Relaxed surfaces of Ho2RuPt (P4/mmm)

Miller indices refer to the conventional cell with roughly a = 3.4 Å, c = 6.8 Å. A slab's termination, or an adsorbate's site, needn't be the most stable one. Unless it was free, the lattice is the bulk crystal's, which may come from another functional.

A (102) slab with H added as an adsorbate (HHo12Pt6Ru6), relaxed in RPBE with the first 16 atoms held:
25
Lattice="6.9656 0 0 0 9.744 0 0 0 20.2724" pbc="T T F"
Pt 0 2.328 6.44
Pt 3.483 2.328 6.44
Ho 1.741 9.492 6.376
Ho 5.224 9.492 6.376
Ho 1.741 4.924 6.48
Ho 5.224 4.924 6.48
Ru 0 7.258 6.758
Ru 3.483 7.258 6.758
Ho 1.741 2.351 8.731
Ho 5.224 2.351 8.731
Ru 0 4.765 8.886
Ru 3.483 4.765 8.886
Pt 0 9.637 8.886
Pt 3.483 9.637 8.886
Ho 1.741 7.179 9.042
Ho 5.224 7.179 9.042
Ru 0 2.183 11.011
Ru 3.483 2.248 10.967
Ho 1.731 4.569 11.302
Ho 5.234 4.569 11.302
Pt 3.483 7.13 11.328
Pt 0 7.175 11.319
Ho 1.743 0.009 11.41
Ho 5.223 0.01 11.41
H 0 3.285 12.336

A (102) slab with H added as an adsorbate (HHo12Pt6Ru6), relaxed in RPBE with the first 16 atoms held:
25
Lattice="6.9656 0 0 0 9.744 0 0 0 20.2724" pbc="T T F"
Pt 0 2.328 6.44
Pt 3.483 2.328 6.44
Ho 1.741 9.492 6.376
Ho 5.224 9.492 6.376
Ho 1.741 4.924 6.48
Ho 5.224 4.924 6.48
Ru 0 7.258 6.758
Ru 3.483 7.258 6.758
Ho 1.741 2.351 8.731
Ho 5.224 2.351 8.731
Ru 0 4.765 8.886
Ru 3.483 4.765 8.886
Pt 0 9.637 8.886
Pt 3.483 9.637 8.886
Ho 1.741 7.179 9.042
Ho 5.224 7.179 9.042
Ru 0.04 2.285 11.068
Ru 3.442 2.285 11.068
Ho 5.224 4.574 11.307
Ho 1.741 4.674 11.297
Pt 3.505 7.214 11.333
Pt 6.943 7.214 11.333
Ho 5.224 0.063 11.41
Ho 1.741 9.693 11.394
H 1.741 2.31 11.865

A (102) slab with N added as an adsorbate (Ho12NPt6Ru6), relaxed in RPBE with the first 16 atoms held:
25
Lattice="6.9656 0 0 0 9.744 0 0 0 20.2724" pbc="T T F"
Pt 0 2.328 6.44
Pt 3.483 2.328 6.44
Ho 1.741 9.492 6.376
Ho 5.224 9.492 6.376
Ho 1.741 4.924 6.48
Ho 5.224 4.924 6.48
Ru 0 7.258 6.758
Ru 3.483 7.258 6.758
Ho 1.741 2.351 8.731
Ho 5.224 2.351 8.731
Ru 0 4.765 8.886
Ru 3.483 4.765 8.886
Pt 0 9.637 8.886
Pt 3.483 9.637 8.886
Ho 1.741 7.179 9.042
Ho 5.224 7.179 9.042
Ru 0.118 2.264 11.138
Ru 3.365 2.264 11.138
Ho 5.224 4.617 11.286
Ho 1.741 4.742 11.326
Pt 3.52 7.196 11.341
Pt 6.928 7.196 11.341
Ho 1.741 9.603 11.433
Ho 5.224 9.737 11.412
N 1.741 2.304 12.089

A (102) slab with N added as an adsorbate (Ho12NPt6Ru6), relaxed in RPBE with the first 16 atoms held:
25
Lattice="6.9656 0 0 0 9.744 0 0 0 20.2724" pbc="T T F"
Pt 0 2.328 6.44
Pt 3.483 2.328 6.44
Ho 1.741 9.492 6.376
Ho 5.224 9.492 6.376
Ho 1.741 4.924 6.48
Ho 5.224 4.924 6.48
Ru 0 7.258 6.758
Ru 3.483 7.258 6.758
Ho 1.741 2.351 8.731
Ho 5.224 2.351 8.731
Ru 0 4.765 8.886
Ru 3.483 4.765 8.886
Pt 0 9.637 8.886
Pt 3.483 9.637 8.886
Ho 1.741 7.179 9.042
Ho 5.224 7.179 9.042
Ru 3.483 2.347 10.945
Ru 0 2.415 11.133
Ho 1.759 4.647 11.325
Ho 5.207 4.647 11.325
Pt 0 7.092 11.295
Pt 3.483 7.155 11.35
Ho 1.74 9.649 11.505
Ho 5.225 9.649 11.505
N 0 1.018 12.324
